Relaxed surfaces of MgCsI3 (P63/mmc)

Miller indices refer to the conventional cell with roughly a = 8.1 Å, c = 7.0 Å. A slab's termination, or an adsorbate's site, needn't be the most stable one. Unless it was free, the lattice is the bulk crystal's, which may come from another functional.

A (10-10) slab (4 Cs, 12 I and 4 Mg atoms), relaxed in r2SCAN+rVV10:
20
Lattice="6.942 0 0 0 8.1643 0 0 0 28.1642" pbc="T T F"
I 1.735 4.082 8.196
Cs 1.735 0 8.582
I 5.206 2.029 9.35
I 5.206 6.136 9.35
Mg 3.48 4.082 10.487
Mg 6.933 4.082 10.487
I 1.735 2.087 11.762
I 1.735 6.078 11.762
I 5.206 4.082 12.836
Cs 5.206 0 12.885
I 1.735 0 15.328
Cs 1.735 4.082 15.279
I 5.206 1.996 16.402
I 5.206 6.169 16.402
Mg 0.009 0 17.677
Mg 3.462 0 17.677
I 1.735 2.054 18.814
I 1.735 6.111 18.814
Cs 5.206 4.082 19.582
I 5.206 0 19.968

A (21-30) slab (8 Cs, 24 I and 8 Mg atoms), relaxed in r2SCAN+rVV10:
40
Lattice="6.942 0 0 0 21.6007 0 0 0 28.8153" pbc="T T F"
I 1.735 16.282 8.194
I 5.206 13.898 8.634
Cs 1.735 19.823 9.841
I 5.206 17.808 9.975
Mg 0 15.445 10.273
Mg 3.471 15.445 10.273
I 1.735 13.109 10.871
I 1.735 2.327 10.951
Cs 5.206 11.25 11.42
I 5.206 21.585 11.399
I 1.735 16.901 12.201
Cs 1.735 5.963 12.542
I 5.206 3.873 12.606
I 5.206 14.781 12.601
Mg 3.48 1.535 13.088
Mg 6.933 1.535 13.088
I 1.735 9.918 13.448
I 1.735 20.856 13.582
I 5.206 7.78 13.803
Cs 5.206 18.44 13.994
Cs 1.735 13.961 14.822
I 1.735 3.021 15.012
I 5.206 11.545 15.234
I 5.206 0.883 15.367
Mg 0.009 9.265 15.728
Mg 3.462 9.265 15.728
I 1.735 6.928 16.209
I 1.735 17.62 16.214
Cs 5.206 4.837 16.274
I 5.206 15.5 16.615
I 1.735 10.816 17.416
Cs 1.735 21.151 17.395
I 5.206 8.473 17.865
I 5.206 19.292 17.944
Mg 0 16.957 18.542
Mg 3.471 16.957 18.542
I 1.735 14.593 18.841
Cs 5.206 12.578 18.975
I 1.735 18.503 20.181
I 5.206 16.119 20.621

A (20-21) slab (8 Cs, 24 I and 8 Mg atoms), relaxed in r2SCAN+rVV10 with the first 11 atoms held:
40
Lattice="8.1643 0 0 4.0822 15.5806 0 0 0 29.4892" pbc="T T F"
Mg 4.082 9.163 13.169
Cs 8.164 6.547 14.482
I 4.082 6.556 14.465
I 6.107 14.333 14.491
I 10.222 14.333 14.491
Mg 4.082 12.256 14.745
Cs 4.082 2.385 15.007
I 8.164 2.376 15.024
I 6.107 10.18 14.999
I 10.222 10.18 14.999
Mg 4.082 15.349 16.32
I 1.064 2.059 8.249
I 4.126 5.109 8.706
Cs 8.126 5.585 9.172
Mg 3.196 2.693 9.801
I 4.172 0.353 10.814
I 2.127 8.064 11.293
I 6.115 8.165 11.311
Cs 8.067 0.512 11.565
Mg 4.19 5.955 11.551
I 4.068 11.812 11.86
I 2.07 3.959 12.028
I 6.168 4.013 12.021
Cs 8.152 11.793 12.082
I 1.991 4.986 17.634
I 6.175 4.988 17.637
I 4.079 12.705 17.614
Cs 8.16 12.805 17.592
Mg 8.167 2.836 17.956
Cs 4.087 8.46 17.993
I 8.168 8.631 18.062
I 2.036 0.793 18.16
I 6.133 0.795 18.158
Mg 8.165 5.995 19.541
Cs 4.083 3.452 20.464
I 8.166 3.438 20.807
Mg 8.172 9.035 20.828
I 2.045 7.213 21.266
I 6.129 7.221 21.272
I 8.182 11.611 21.309

A (11-20) slab (6 Cs, 18 I and 6 Mg atoms), relaxed in r2SCAN+rVV10:
30
Lattice="6.942 0 0 0 14.141 0 0 0 28.5936" pbc="T T F"
I 1.735 1.208 8.185
I 5.206 12.933 8.185
Mg 0 0 10.082
Mg 3.471 0 10.082
I 5.206 2.394 10.224
I 1.735 11.747 10.224
Cs 1.735 4.348 10.453
Cs 5.206 9.793 10.453
I 1.735 1.077 12.248
I 5.206 5.936 12.243
I 1.735 8.205 12.243
I 5.206 13.064 12.248
Cs 5.206 2.286 14.297
I 1.735 4.724 14.297
Mg 0 7.07 14.297
Mg 3.471 7.07 14.297
I 5.206 9.417 14.297
Cs 1.735 11.855 14.297
I 1.735 1.077 16.346
I 5.206 13.064 16.346
I 5.206 5.936 16.351
I 1.735 8.205 16.351
Cs 1.735 4.348 18.141
Cs 5.206 9.793 18.141
I 5.206 2.394 18.369
I 1.735 11.747 18.369
Mg 0 0 18.512
Mg 3.471 0 18.512
I 1.735 1.208 20.408
I 5.206 12.933 20.408

A (10-11) slab (6 Cs, 18 I and 6 Mg atoms), relaxed in r2SCAN+rVV10 with the first 13 atoms held:
30
Lattice="8.1643 0 0 4.0822 9.9087 0 0 0 31.2406" pbc="T T F"
I 6.14 5.245 13.144
I 10.189 5.245 13.144
Mg 8.164 7.295 13.563
I 6.14 9.345 13.982
I 10.189 9.345 13.982
I 4.082 2.702 15.64
Cs 8.164 2.716 15.627
Mg 8.164 9.727 16.04
I 8.164 6.843 16.439
Cs 4.082 6.829 16.453
I 2.058 0.2 18.097
I 6.107 0.2 18.097
Mg 4.082 2.25 18.517
I 8.164 0.134 7.613
Mg 8.164 2.443 8.841
I 2.035 4.311 9.013
I 6.131 4.312 9.014
Cs 4.083 7.706 10.706
I 8.165 7.77 10.669
Mg 8.165 4.901 11.025
I 8.164 1.94 11.607
Cs 4.083 2.043 11.658
I 6.205 4.267 18.734
I 2.122 4.28 18.906
Cs 8.271 7.41 20.319
I 4.074 7.348 20.981
Cs 8.253 1.72 21.071
Mg 4.92 4.739 21.168
I 4.155 1.995 21.482
I 7.015 4.845 22.904

A (21-31) slab (10 Cs, 30 I and 10 Mg atoms), relaxed in r2SCAN+rVV10 with the first 20 atoms held:
50
Lattice="10.7167 0 0 -4.8329 14.9934 0 0 0 30.0667" pbc="T T F"
I 2.511 5.93 13.178
I 5.44 13.449 13.158
Mg 9.855 1.329 13.369
I -1.28 4.203 13.58
I 1.65 11.723 13.56
I 7.189 0.769 14.395
Cs -0.599 8.27 14.408
Mg 1.387 3.661 14.616
I 6.302 6.554 14.837
Cs -1.46 14.045 14.824
I 4.054 3.119 15.652
I 7.008 10.593 15.672
Mg 3.635 5.993 15.863
I 0.263 1.393 16.054
I 3.217 8.867 16.074
I 0.969 5.432 16.889
Cs 3.898 12.934 16.902
Mg 5.884 8.325 17.11
Cs 7.869 3.716 17.318
I 0.082 11.217 17.331
I -0.765 11.418 8.237
I 6.196 9.831 8.618
Cs -3.809 13.471 9.604
Mg -2.09 9.374 9.789
I 3.132 12.239 9.844
Cs 0.166 4.886 10.216
I 0.793 8.675 10.602
I 8.76 1.335 10.658
Mg 0.499 11.599 10.769
I 7.795 6.872 10.866
I 0.034 14.53 11.1
Mg 2.716 13.971 12.044
I -2.128 11.045 12.078
Cs 5.762 3.581 12.162
Cs 4.758 9.445 12.246
I 1.823 1.929 12.316
I 5.71 0.309 18.027
I -2.142 7.741 18.133
Mg -2.572 10.621 18.468
I 4.716 5.973 18.565
I -2.934 13.561 18.632
Cs 2.442 2.348 19.161
I 5.477 10.047 19.365
Cs 1.693 8.637 19.581
Mg -0.302 12.994 19.725
I 9.015 1.876 20.512
Mg 6.894 0.252 20.552
I 2.496 12.537 20.584
I -1.338 10.758 21.076
I 4.46 0.168 21.825
